Relaxed surfaces of PdCa3Ag8V16O48 (P4)

Miller indices refer to the conventional cell with roughly a = 10.3 Å, c = 10.0 Å. A slab's termination, or an adsorbate's site, needn't be the most stable one. Unless it was free, the lattice is the bulk crystal's, which may come from another functional.

A (001) slab (16 Ag, 6 Ca, 96 O, 2 Pd and 32 V atoms), relaxed in r2SCAN with the first 81 atoms held:
152
Lattice="10.347 0 0 0 10.347 0 0 0 34.9672" pbc="T T F"
Ag 2.571 2.558 12.419
Ag 7.789 2.571 12.419
Ca 5.173 5.173 12.423
Ag 2.558 7.776 12.419
Ag 7.776 7.789 12.419
Pd 0 0 13.598
O 1.905 0.604 13.713
O 9.743 1.905 13.713
O 0.604 8.442 13.713
O 8.442 9.743 13.713
O 4.418 3.218 13.752
O 7.129 4.418 13.752
O 3.218 5.929 13.752
O 5.929 7.129 13.752
O 6.396 1.256 14.232
O 1.256 3.951 14.232
O 9.091 6.396 14.232
O 3.951 9.091 14.232
V 5.134 2.319 14.944
V 8.028 5.134 14.944
V 2.319 5.213 14.944
V 5.213 8.028 14.944
V 7.483 0.045 14.958
V 0.045 2.864 14.958
V 10.302 7.483 14.958
V 2.864 10.302 14.958
O 3.884 1.233 15.657
O 9.114 3.884 15.657
O 1.233 6.463 15.657
O 6.463 9.114 15.657
O 8.365 0.768 16.143
O 0.768 1.982 16.143
O 5.831 3.208 16.149
O 3.208 4.516 16.149
O 7.139 5.831 16.149
O 4.516 7.139 16.149
O 9.579 8.365 16.143
O 1.982 9.579 16.143
Ag 2.586 2.605 17.482
Ag 7.742 2.586 17.482
Ca 5.173 5.173 17.485
Ag 7.761 7.742 17.482
Ag 2.605 7.761 17.482
Ca 0 0 17.575
O 1.987 0.656 18.69
O 9.691 1.987 18.69
O 4.42 3.239 18.75
O 7.108 4.42 18.75
O 3.239 5.927 18.75
O 5.927 7.108 18.75
O 0.656 8.36 18.69
O 8.36 9.691 18.69
O 6.334 1.242 19.166
O 1.242 4.013 19.166
O 9.105 6.334 19.166
O 4.013 9.105 19.166
V 7.444 0.026 19.908
V 5.14 2.32 19.936
V 0.026 2.903 19.908
V 8.027 5.14 19.936
V 2.32 5.207 19.936
V 10.321 7.444 19.908
V 5.207 8.027 19.936
V 2.903 10.321 19.908
O 3.922 1.248 20.684
O 9.099 3.922 20.684
O 1.248 6.425 20.684
O 6.425 9.099 20.684
O 8.306 0.811 21.043
O 0.811 2.041 21.043
O 9.536 8.306 21.043
O 2.041 9.536 21.043
O 5.864 3.208 21.135
O 3.208 4.483 21.135
O 7.139 5.864 21.135
O 4.483 7.139 21.135
Ag 2.571 2.558 22.391
Ag 7.789 2.571 22.391
Ca 5.173 5.173 22.395
Ag 2.558 7.776 22.391
Ag 7.776 7.789 22.391
Ag 7.773 2.474 7.852
Ag 2.574 7.873 7.852
O 9.79 2.059 8.709
O 0.557 8.288 8.709
O 2.084 0.535 8.793
O 8.263 9.812 8.793
O 7.051 4.293 8.911
O 3.296 6.054 8.911
O 4.249 3.293 9.048
O 6.098 7.054 9.048
O 6.229 1.286 9.173
O 1.281 4.092 9.154
O 9.066 6.255 9.154
O 4.118 9.061 9.173
Ca 0 0 9.828
V 0.082 3.037 9.891
V 10.265 7.31 9.891
V 7.31 0.078 9.958
V 7.95 5.142 9.98
V 2.397 5.205 9.98
V 3.037 10.269 9.958
V 5.075 2.376 10.06
V 5.272 7.971 10.06
O 9.129 3.959 10.696
O 1.218 6.388 10.696
O 3.951 1.182 10.839
O 6.396 9.165 10.839
O 8.347 0.829 11.028
O 0.791 2.03 11.003
O 9.556 8.317 11.003
O 2 9.518 11.028
O 5.852 3.213 11.298
O 3.185 4.518 11.286
O 7.162 5.829 11.286
O 4.495 7.134 11.298
Pd 0 0 23.523
O 1.89 0.616 23.649
O 8.457 9.731 23.649
O 9.731 1.899 23.656
O 0.616 8.448 23.656
O 4.432 3.342 23.983
O 7.017 4.461 24.012
O 3.33 5.886 24.012
O 5.915 7.005 23.983
O 6.403 1.326 24.107
O 3.944 9.021 24.107
O 1.309 3.903 24.214
O 9.038 6.444 24.214
V 7.528 0.134 24.87
V 0.068 2.799 24.927
V 10.279 7.548 24.927
V 2.819 10.213 24.87
V 5.139 2.209 24.982
V 8.141 5.145 25.028
V 2.206 5.202 25.028
V 5.208 8.138 24.982
O 3.914 1.076 25.641
O 9.249 3.928 25.632
O 1.098 6.419 25.632
O 6.433 9.271 25.641
Ca 5.173 5.173 25.713
O 8.377 0.854 26.006
O 1.97 9.493 26.006
O 0.808 1.967 26.115
O 9.539 8.38 26.115
O 5.7 3.013 26.296
O 4.647 7.334 26.296
O 3.025 4.59 26.355
O 7.322 5.757 26.355
Ag 2.727 2.49 27.098
Ag 7.62 7.857 27.098

A (001) slab (16 Ag, 6 Ca, 96 O, 2 Pd and 32 V atoms), relaxed in r2SCAN with the first 76 atoms held:
152
Lattice="10.347 0 0 0 10.347 0 0 0 33.7899" pbc="T T F"
O 1.987 0.656 12.603
O 9.691 1.987 12.603
O 0.656 8.36 12.603
O 8.36 9.691 12.603
O 4.42 3.239 12.662
O 7.108 4.42 12.662
O 3.239 5.927 12.662
O 5.927 7.108 12.662
O 6.334 1.242 13.078
O 1.242 4.013 13.078
O 9.105 6.334 13.078
O 4.013 9.105 13.078
V 7.444 0.026 13.82
V 5.14 2.32 13.848
V 0.026 2.903 13.82
V 8.027 5.14 13.848
V 2.32 5.207 13.848
V 10.321 7.444 13.82
V 5.207 8.027 13.848
V 2.903 10.321 13.82
O 3.922 1.248 14.596
O 9.099 3.922 14.596
O 1.248 6.425 14.596
O 6.425 9.099 14.596
O 8.306 0.811 14.955
O 0.811 2.041 14.955
O 5.864 3.208 15.048
O 3.208 4.483 15.048
O 7.139 5.864 15.048
O 4.483 7.139 15.048
O 9.536 8.306 14.955
O 2.041 9.536 14.955
Ag 2.571 2.558 16.304
Ag 7.789 2.571 16.304
Ca 5.173 5.173 16.308
Ag 2.558 7.776 16.304
Ag 7.776 7.789 16.304
Pd 0 0 17.482
O 1.905 0.604 17.598
O 9.743 1.905 17.598
O 4.418 3.218 17.637
O 7.129 4.418 17.637
O 3.218 5.929 17.637
O 5.929 7.129 17.637
O 0.604 8.442 17.598
O 8.442 9.743 17.598
O 6.396 1.256 18.117
O 1.256 3.951 18.117
O 9.091 6.396 18.117
O 3.951 9.091 18.117
V 7.483 0.045 18.843
V 5.134 2.319 18.829
V 0.045 2.864 18.843
V 8.028 5.134 18.829
V 2.319 5.213 18.829
V 10.302 7.483 18.843
V 5.213 8.028 18.829
V 2.864 10.302 18.843
O 3.884 1.233 19.542
O 9.114 3.884 19.542
O 1.233 6.463 19.542
O 6.463 9.114 19.542
O 8.365 0.768 20.027
O 0.768 1.982 20.027
O 5.831 3.208 20.033
O 3.208 4.516 20.033
O 7.139 5.831 20.033
O 4.516 7.139 20.033
O 9.579 8.365 20.027
O 1.982 9.579 20.027
Ag 2.586 2.605 21.367
Ag 7.742 2.586 21.367
Ca 5.173 5.173 21.369
Ag 7.761 7.742 21.367
Ag 2.605 7.761 21.367
Ca 0 0 21.459
Pd 0 0 7.606
O 1.892 0.54 7.649
O 9.807 1.892 7.649
O 0.54 8.455 7.649
O 8.455 9.807 7.649
O 4.523 3.227 7.851
O 7.12 4.523 7.851
O 3.227 5.824 7.851
O 5.824 7.12 7.851
O 6.392 1.208 8.187
O 1.208 3.955 8.187
O 9.139 6.392 8.187
O 3.955 9.139 8.187
V 7.491 0.056 8.889
V 5.177 2.295 8.941
V 0.056 2.856 8.889
V 2.295 5.17 8.941
V 8.052 5.177 8.941
V 10.291 7.491 8.889
V 5.17 8.052 8.941
V 2.856 10.291 8.889
O 3.87 1.201 9.624
O 9.146 3.87 9.624
O 1.201 6.477 9.624
O 6.477 9.146 9.624
O 8.381 0.819 10.094
O 0.819 1.966 10.094
O 9.528 8.381 10.094
O 1.966 9.528 10.094
O 5.937 3.182 10.192
O 3.182 4.41 10.192
O 7.165 5.937 10.192
O 4.41 7.165 10.192
Ca 5.173 5.173 11.231
Ca 0 0 11.346
Ag 2.606 2.579 11.342
Ag 7.768 2.606 11.342
Ag 2.579 7.741 11.342
Ag 7.741 7.768 11.342
O 4.516 3.298 22.771
O 7.049 4.516 22.771
O 3.298 5.831 22.771
O 5.831 7.049 22.771
O 1.462 1.153 23.011
O 9.194 1.462 23.011
O 1.153 8.885 23.011
O 8.885 9.194 23.011
O 6.551 1.313 23.068
O 1.313 3.796 23.068
O 9.034 6.551 23.068
O 3.796 9.034 23.068
V 7.93 0.22 23.762
V 5.157 2.117 23.787
V 0.22 2.417 23.762
V 2.117 5.19 23.787
V 8.23 5.157 23.787
V 10.127 7.93 23.762
V 5.19 8.23 23.787
V 2.417 10.127 23.762
O 3.889 1.015 24.173
O 9.332 3.889 24.173
O 1.015 6.458 24.173
O 6.458 9.332 24.173
Ca 5.173 5.173 24.578
O 5.616 2.952 25.203
O 2.952 4.731 25.203
O 7.395 5.616 25.203
O 4.731 7.395 25.203
O 8.253 0.49 25.322
O 0.49 2.094 25.322
O 9.857 8.253 25.322
O 2.094 9.857 25.322
Ag 2.742 2.478 25.584
Ag 7.869 2.742 25.584
Ag 2.478 7.605 25.584
Ag 7.605 7.869 25.584

A (101) slab (16 Ag, 6 Ca, 96 O, 2 Pd and 32 V atoms), relaxed in r2SCAN with the first 94 atoms held:
152
Lattice="10.347 0 0 0 14.3704 0 0 0 31.9881" pbc="T T F"
O 9.691 12.682 11.932
O 9.099 1.088 12.025
O 3.208 1.805 11.961
O 5.929 5.507 11.989
O 6.463 8.259 11.983
O 1.982 8.93 12.01
V 5.213 6.982 12.223
V 0.026 14.186 12.173
Ca 5.173 3.177 12.389
Ca 0 10.477 12.508
V 10.302 6.599 12.612
V 5.14 13.786 12.598
O 5.864 0.887 12.845
O 3.218 4.643 12.822
O 9.091 5.313 12.843
O 6.334 12.475 12.792
O 9.579 8.056 12.852
O 1.987 11.723 12.856
O 0.811 14.353 13.588
O 4.516 7.177 13.708
O 1.233 6.35 13.823
O 8.36 10.779 13.767
O 7.129 3.556 13.87
O 3.922 13.533 13.88
Ag 2.571 1.291 14.201
Ag 7.789 1.3 14.192
V 8.028 4.898 14.232
V 2.319 4.955 14.177
Ag 7.761 8.537 14.249
Ag 2.605 8.551 14.236
V 2.903 12.077 14.205
V 7.444 12.114 14.17
O 8.306 13.468 14.442
O 1.256 3.552 14.54
O 4.013 10.687 14.516
O 7.139 6.235 14.615
O 4.418 2.691 14.703
O 0.656 9.82 14.69
O 3.208 5.289 15.527
O 9.743 1.719 15.586
O 9.114 4.493 15.613
O 5.927 8.96 15.601
O 6.425 11.735 15.613
O 2.041 12.299 15.568
V 0.045 3.273 15.817
V 5.207 10.445 15.818
Ca 5.173 6.689 16.033
V 5.134 2.871 16.185
V 10.321 10.006 16.202
O 6.396 1.611 16.41
O 5.831 4.347 16.435
O 3.239 8.11 16.421
O 9.105 8.692 16.438
O 9.536 11.414 16.422
O 1.905 0.782 16.489
Pd 0 0.267 16.825
O 0.768 3.46 17.282
O 4.483 10.638 17.298
O 8.442 14.283 17.327
O 3.884 2.584 17.452
O 7.108 7.024 17.467
O 1.248 9.811 17.468
V 2.864 1.179 17.836
V 7.483 1.244 17.773
Ag 2.586 4.838 17.814
Ag 7.742 4.824 17.827
V 2.32 8.415 17.775
V 8.027 8.366 17.822
Ag 2.558 11.968 17.76
Ag 7.776 11.977 17.751
O 1.242 7.02 18.049
O 8.365 2.586 18.124
O 7.139 9.72 18.182
O 0.604 13.346 18.23
O 3.951 14.174 18.153
O 4.42 6.174 18.287
O 9.691 5.232 19.113
O 3.208 8.725 19.141
O 6.463 0.809 19.163
O 1.982 1.48 19.19
O 9.099 8.008 19.205
O 5.929 12.427 19.169
V 0.026 6.736 19.354
V 5.213 13.902 19.404
Ca 5.173 10.097 19.569
Ca 0 3.027 19.688
V 5.14 6.336 19.778
V 10.302 13.519 19.792
O 9.579 0.606 20.032
O 1.987 4.273 20.036
O 6.334 5.025 19.972
O 5.864 7.807 20.026
O 3.218 11.563 20.002
O 9.091 12.233 20.023
O 0.365 3.169 7.428
O 4.559 10.237 7.459
V 5.146 10.368 8.926
V 10.277 3.144 8.957
O 5.793 11.925 9.147
Ca 5.241 14.101 9.109
O 6.412 9.139 9.233
O 3.453 1.096 9.306
O 9.075 1.802 9.276
O 1.839 8.244 9.346
O 9.526 4.558 9.363
Pd 10.272 7.711 9.581
O 1.391 2.82 10.08
O 8.324 7.341 10.056
O 7.176 0.067 10.165
O 3.835 10.032 10.158
V 2.395 1.423 10.547
V 8.04 1.446 10.615
Ag 7.788 5.039 10.642
V 2.843 8.588 10.625
V 7.479 8.705 10.565
Ag 7.7 12.177 10.68
O 1.281 0.075 10.875
O 7.013 2.738 10.871
Ag 2.11 4.8 10.855
O 8.474 10.013 10.88
Ag 2.917 11.951 10.875
O 3.948 7.221 10.969
O 0.64 6.445 11.08
O 4.405 13.609 11.099
O 0.812 6.856 20.762
O 4.485 14.044 20.847
O 3.889 6.193 21.017
O 1.209 13.324 20.982
O 8.504 3.416 21.073
O 6.969 10.521 21.121
Ag 3.262 1.398 21.27
Ag 2.199 8.482 21.276
Ag 7.768 1.166 21.436
V 2.859 4.727 21.422
V 7.51 4.772 21.356
Ag 7.679 8.368 21.365
V 2.263 11.858 21.363
V 7.966 11.888 21.421
O 8.3 6.201 21.488
O 1.171 10.447 21.679
O 7.191 13.298 21.666
O 3.996 3.393 21.848
O 1.885 4.969 22.644
O 9.327 8.785 22.634
O 3.175 12.094 22.633
O 6.157 1.719 22.739
O 6.532 4.534 22.768
O 9.03 11.59 22.767
V 10.182 10.19 22.942
V 5.375 3.151 23.071
O 0.453 10.095 24.395
O 4.846 3.132 24.562

A (100) slab (8 Ag, 3 Ca, 48 O, 1 Pd and 16 V atoms), relaxed in r2SCAN with the first 32 atoms held:
76
Lattice="9.9723 0 0 0 10.347 0 0 0 26.7006" pbc="T T F"
O 1.264 1.905 11.353
O 6.241 1.987 11.405
O 3.693 8.365 11.517
O 8.593 8.306 11.56
O 3.208 3.884 11.981
O 8.234 3.922 11.997
O 6.716 6.334 11.991
O 1.783 6.396 12.004
O 3.693 0.768 12.731
O 1.264 9.743 12.654
O 6.241 9.691 12.736
O 8.593 0.811 12.79
V 2.495 5.134 13.068
V 7.486 5.14 13.069
Ag 9.942 2.571 13.307
Ag 5.033 7.742 13.334
Ag 9.942 7.789 13.32
Ag 5.033 2.586 13.354
V 2.509 0.045 13.613
V 7.458 0.026 13.652
O 1.303 4.418 13.967
O 6.3 4.42 13.988
O 3.699 5.831 13.957
O 8.686 5.864 13.957
O 3.208 9.114 14.633
O 1.783 1.256 14.7
O 8.234 9.099 14.67
O 6.716 1.242 14.762
O 8.686 3.208 15.231
O 1.303 7.129 15.167
O 6.3 7.108 15.168
O 3.699 3.208 15.265
O 1.583 5.57 7.223
O 6.639 5.998 7.368
O 8.768 4.407 7.545
O 4.01 4.663 7.566
V 2.672 5.147 8.306
V 7.628 5.204 8.401
Ag 0.034 3.001 8.635
Ag 5.145 7.001 8.551
O 1.993 3.781 9.415
O 6.784 4.016 9.51
O 3.118 6.581 9.47
O 8.296 6.429 9.575
O 8.548 1.944 9.934
O 6.289 8.43 10.038
O 3.647 1.674 10.096
O 1.251 8.525 10.182
V 2.596 2.768 10.705
V 7.451 2.903 10.695
Pd 1.104 0.017 10.786
V 7.477 7.445 10.75
V 2.466 7.51 10.784
Ca 5.133 10.324 10.91
Ca 5.024 5.15 15.746
Ca 9.955 5.203 15.734
V 2.571 7.944 15.884
V 7.481 8.031 15.912
V 7.488 2.325 15.978
V 2.409 2.412 15.966
O 3.656 6.889 16.514
O 1.334 3.49 16.575
O 6.348 3.341 16.698
O 8.645 7.07 16.651
O 6.737 9.095 17.082
O 8.184 1.256 17.176
O 1.909 8.937 17.163
O 3.006 1.391 17.267
Ag 5.003 2.014 18.016
Ag 9.912 8.5 18.109
V 2.472 10.291 18.347
V 7.409 10.335 18.261
O 6.307 0.757 19.183
O 3.707 9.8 19.233
O 1.232 0.313 19.298
O 8.432 9.543 19.253

A (111) slab (16 Ag, 6 Ca, 96 O, 2 Pd and 32 V atoms), relaxed in r2SCAN with the first 66 atoms held:
152
Lattice="14.3704 0 0 6.9203 12.5943 0 0 0 26.8559" pbc="T T F"
O 14.266 0.909 11.315
O 5.201 4.146 11.271
O 11.47 5.692 11.254
O 17.739 6.27 11.472
O 12.599 3.136 11.608
V 5.677 1.042 11.78
O 9.877 3.499 11.84
V 3.647 4.547 11.831
V 16.336 7.35 11.78
V 14.309 10.842 11.825
O 11.571 0.526 11.92
Ag 9.313 1.295 11.929
Ag 5.629 7.544 11.944
Ca 18.114 10.715 11.938
Ag 2.096 1.224 11.972
O 7.008 2.084 11.96
Ag 12.74 7.552 11.991
O 15.784 11.563 12.04
V 12.925 1.461 12.13
V 11.285 4.27 12.107
V 9.213 7.814 12.136
V 7.505 10.568 12.091
O 13.032 12.006 12.34
O 7.757 8.836 12.45
O 4.334 1.567 12.571
Pd 6.653 3.936 12.633
O 14.114 9.423 12.647
O 20.403 11.022 12.707
O 8.991 6.329 12.765
O 8.815 11.439 12.931
O 10.604 8.549 13.024
O 3.46 4.306 13.447
O 6.138 5.692 13.444
O 16.002 7.311 13.397
O 18.599 8.776 13.409
O 13.283 1.553 13.878
O 11.48 4.595 13.874
O 1.688 2.092 14.139
O 7.945 3.631 14.132
O 13.181 6.827 14.148
O 14.27 4.258 14.347
O 17.735 11.477 14.27
O 9.058 1.081 14.545
V 14.555 2.515 14.726
V 12.876 5.3 14.737
V 9.176 11.565 14.696
O 6.314 1.476 14.831
V 10.846 8.788 14.775
Ag 9.323 5.504 14.861
Ag 16.452 5.496 14.92
Ca 14.601 8.637 14.933
O 15.055 11.06 14.888
Ag 12.754 11.781 14.942
Ag 19.99 11.836 14.911
O 10.512 12.547 14.887
V 7.771 2.207 15.045
Ca 3.893 2.303 14.986
V 18.42 8.518 15.035
O 12.33 9.503 15.008
V 5.741 5.712 15.097
V 16.392 12.01 15.08
O 9.555 9.905 15.301
O 4.336 6.769 15.363
O 7.823 12.118 15.411
O 10.653 7.349 15.578
O 16.943 8.948 15.637
O 4.014 0.183 7.645
O 18.347 9.343 7.65
O 12.839 9.827 7.665
O 6.359 6.185 7.798
Ag 16.501 8.643 8.043
O 6.676 9.115 8.124
O 19.575 11.803 8.102
O 8.897 7.349 8.165
O 14.719 7.688 8.158
O 3.446 3.28 8.346
Ag 5.062 4.64 8.257
V 19.58 9.98 8.541
O 9.996 1.539 8.621
V 7.232 7.378 8.574
O 15.903 5.24 8.694
V 11.355 0.321 8.847
O 15.162 2.566 8.766
O 13.128 5.624 8.798
Ag 12.963 3.469 9.06
V 2.052 3.609 9.142
O 10.613 4.18 9.069
V 14.59 6.37 9.12
Ca 10.877 6.53 9.067
Ag 9.144 9.554 9.123
Ca 0.265 0.308 9.175
V 12.601 9.809 9.232
V 10.889 12.562 9.213
O 8.114 3.413 9.365
O 12.469 1.349 9.556
V 9.61 2.981 9.628
O 11.104 10.798 9.582
O 2.463 0.454 9.811
O 12.352 8.227 9.774
O 17.608 11.916 9.912
O 5.287 0.878 10.093
O 14.003 10.556 10.121
O 7.017 7.233 10.22
O 19.323 9.744 10.154
O 7.643 10.876 10.459
O 9.782 7.812 10.605
O 2.402 3.641 10.931
O 14.91 6.723 10.863
O 16.719 8.845 11.256
O 5.378 4.242 15.691
O 5.327 9.487 15.914
O 7.094 6.472 16.033
O 12.477 5.229 16.345
O 14.418 2.123 16.377
O 2.432 3.808 16.455
O 14.836 6.952 16.497
O 8.008 2.565 16.748
O 16.721 12.212 16.824
O 12.526 0.224 16.973
O 9.627 4.901 17.109
O 4.152 1.536 17.159
Pd 14.394 0.296 17.47
O 10.828 2.354 17.47
O 12.915 11.478 17.461
V 5.64 9.734 17.645
V 11.017 0.567 17.723
V 9.324 3.346 17.706
Ag 12.924 3.381 17.692
Ca 10.995 6.63 17.665
V 7.446 6.968 17.724
Ag 8.981 10.1 17.754
O 1.967 0.125 17.905
O 8.926 7.715 17.941
O 6.845 10.92 17.971
V 16.518 4.071 18.075
V 14.533 6.563 18.113
O 6.203 8.163 18.212
O 14.88 4.715 18.307
V 3.24 1.099 18.421
O 18.597 10.095 18.375
Ag 17.048 8.715 18.457
O 11.083 9.919 18.501
O 3.202 5.218 18.607
Ag 5.248 5.197 18.562
O 12.967 6.912 18.603
O 7.264 5.692 18.744
V 12.093 11.169 18.795
O 2.51 2.568 19.049
O 15.55 7.459 19.081
O 11.001 0.26 19.276
O 8.977 3.381 19.255
O 11.22 12.565 19.404
